Relaxed structures: monolayer GeS on Td-WTe2

The learned potential PET-MAD placed the sheet on the contact. DFT then relaxed the sheet and the contact's outer planes.

The sheet on a slab of the contact (Ge8S8Te24W12), relaxed in r2SCAN+rVV10:
52
Lattice="3.5325 0 0 0 18.4268 0 0 0 31.8983" pbc="T T F"
Te 0 3.269 7.3
Te 0 9.411 7.3
Te 0 15.553 7.3
Te 1.766 0.238 7.904
Te 1.766 6.38 7.904
Te 1.766 12.522 7.904
W 1.766 2.67 9.27
W 1.766 8.812 9.27
W 1.766 14.954 9.27
W 0 4.852 9.493
W 0 10.994 9.493
W 0 17.136 9.493
Te 0 1.142 10.838
Te 0 7.285 10.838
Te 0 13.427 10.838
Te 1.766 4.248 11.466
Te 1.766 10.39 11.466
Te 1.766 16.533 11.466
Te 1.755 7.167 14.446
Te 1.754 13.341 14.43
Te 1.755 1.062 14.492
Te 3.52 10.217 15.049
Te 3.522 4.07 15.107
Te 3.521 16.375 15.08
W 3.521 7.773 16.412
W 3.52 13.915 16.408
W 3.521 1.631 16.473
W 1.755 11.728 16.613
W 1.756 5.591 16.66
W 1.756 17.866 16.664
Te 1.755 9.291 17.986
Te 1.755 15.406 18.014
Te 1.756 3.15 18.062
Te 3.523 6.207 18.62
Te 3.521 12.301 18.584
Te 3.522 18.423 18.636
Ge 3.48 9.605 21.542
Ge 3.484 14.433 21.601
S 1.719 12.793 21.834
S 1.713 8.004 21.951
Ge 3.476 0.692 22.052
Ge 3.473 5.051 22.069
S 1.711 17.47 22.128
S 1.707 3.463 22.426
S 3.482 10.454 23.808
S 3.481 15.002 23.951
Ge 1.717 12.053 24.125
S 3.476 5.951 24.292
S 3.475 1.158 24.436
Ge 1.711 7.588 24.354
Ge 1.714 16.582 24.364
Ge 1.708 2.77 24.736

The sheet on a slab of the contact (Ge22S22Te64W32), relaxed in r2SCAN+rVV10:
140
Lattice="-10.5975 9.2134 0 -3.5325 -13.8201 0 0 0 31.4288" pbc="T T F"
Te -3.832 -9.065 7.192
Te -6.481 -6.762 7.192
Te -9.131 -4.458 7.192
Te -11.78 -2.155 7.192
Te -2.066 -2.155 7.192
Te -4.715 0.148 7.192
Te -7.364 2.452 7.192
Te -10.014 4.755 7.192
Te -4.686 -12.49 7.799
Te -7.336 -10.187 7.799
Te -9.985 -7.883 7.799
Te -12.634 -5.58 7.799
Te -2.92 -5.58 7.799
Te -5.569 -3.277 7.799
Te -8.219 -0.973 7.799
Te -10.868 1.33 7.799
W -2.938 -10.666 9.15
W -5.587 -8.363 9.15
W -8.237 -6.059 9.15
W -10.886 -3.756 9.15
W -1.172 -3.756 9.15
W -3.821 -1.453 9.15
W -6.47 0.851 9.15
W -9.12 3.154 9.15
W -2.694 -7.878 9.358
W -5.343 -5.574 9.358
W -7.993 -3.271 9.358
W -10.642 -0.968 9.358
W -0.928 -0.968 9.358
W -3.577 1.336 9.358
W -6.226 3.639 9.358
W -8.876 5.942 9.358
Te -5.361 -10.66 10.693
Te -8.01 -8.357 10.693
Te -10.659 -6.053 10.693
Te -13.309 -3.75 10.693
Te -3.594 -3.75 10.693
Te -6.244 -1.447 10.693
Te -8.893 0.857 10.693
Te -11.543 3.16 10.693
Te -4.453 -7.179 11.319
Te -7.102 -4.876 11.319
Te -9.751 -2.572 11.319
Te -12.401 -0.269 11.319
Te -2.686 -0.269 11.319
Te -5.336 2.034 11.319
Te -7.985 4.338 11.319
Te -10.634 6.641 11.319
Te -4.324 -12.209 14.307
Te -6.971 -9.899 14.312
Te -9.62 -7.599 14.306
Te -12.271 -5.293 14.3
Te -2.556 -5.297 14.311
Te -5.208 -2.993 14.305
Te -7.856 -0.681 14.299
Te -10.503 1.611 14.306
Te -3.493 -8.775 14.927
Te -6.144 -6.467 14.936
Te -8.79 -4.164 14.922
Te -11.445 -1.862 14.929
Te -1.736 -1.863 14.929
Te -4.375 0.448 14.925
Te -7.022 2.749 14.933
Te -9.676 5.041 14.922
W -5.239 -10.583 16.268
W -7.896 -8.272 16.273
W -10.545 -5.974 16.261
W -13.194 -3.675 16.269
W -3.485 -3.672 16.271
W -6.128 -1.36 16.258
W -8.774 0.938 16.269
W -11.422 3.23 16.27
W -3.738 -6.461 16.469
W -6.399 -4.14 16.472
W -9.034 -1.845 16.458
W -11.693 0.458 16.469
W -1.983 0.461 16.47
W -4.618 2.763 16.474
W -7.28 5.071 16.469
W -9.923 7.36 16.453
Te -2.844 -10.568 17.835
Te -5.492 -8.266 17.829
Te -8.143 -5.953 17.837
Te -10.783 -3.66 17.812
Te -1.079 -3.662 17.814
Te -3.733 -1.35 17.835
Te -6.365 0.951 17.825
Te -9.021 3.256 17.836
Te -2.008 -7.134 18.433
Te -4.665 -4.841 18.417
Te -7.298 -2.493 18.424
Te -9.96 -0.227 18.416
Te -0.252 -0.245 18.411
Te -2.878 2.095 18.433
Te -5.548 4.392 18.422
Te -8.198 6.706 18.424
Ge -4.059 -8.559 21.568
Ge -7.6 -8.539 21.641
Ge -11.123 -3.907 21.637
Ge -4.107 0.645 21.615
Ge -7.613 0.66 21.627
Ge -11.095 5.301 21.595
Ge -4.072 -13.093 21.678
Ge -7.627 -3.951 21.696
Ge -4.072 -3.869 21.675
Ge -11.114 0.666 21.674
Ge -7.573 5.24 21.687
S -5.829 -10.164 21.896
S -9.39 -5.574 21.912
S -12.9 -5.52 21.905
S -5.83 -5.532 21.933
S -2.296 -5.505 21.873
S -12.886 -0.954 21.895
S -5.859 -0.982 21.902
S -2.299 -0.93 21.873
S -9.36 3.644 21.911
S -9.362 -0.965 21.978
S -5.813 3.635 21.994
S -7.591 -7.839 23.948
S -4.05 -7.84 23.882
S -4.053 1.34 23.938
S -7.601 1.357 23.947
S -11.13 5.99 23.917
S -4.067 -12.439 23.998
S -7.605 -3.259 24.008
S -11.141 -3.238 23.972
S -4.061 -3.215 23.993
S -11.14 1.38 23.968
S -7.611 5.968 23.976
Ge -5.848 -10.839 24.223
Ge -9.373 -6.236 24.227
Ge -5.812 -6.239 24.232
Ge -2.309 -6.212 24.19
Ge -12.892 -1.608 24.229
Ge -5.851 -1.621 24.236
Ge -2.284 -1.598 24.203
Ge -9.359 2.982 24.229
Ge -9.371 7.598 24.222
Ge -9.371 -1.642 24.293
Ge -5.819 2.938 24.29
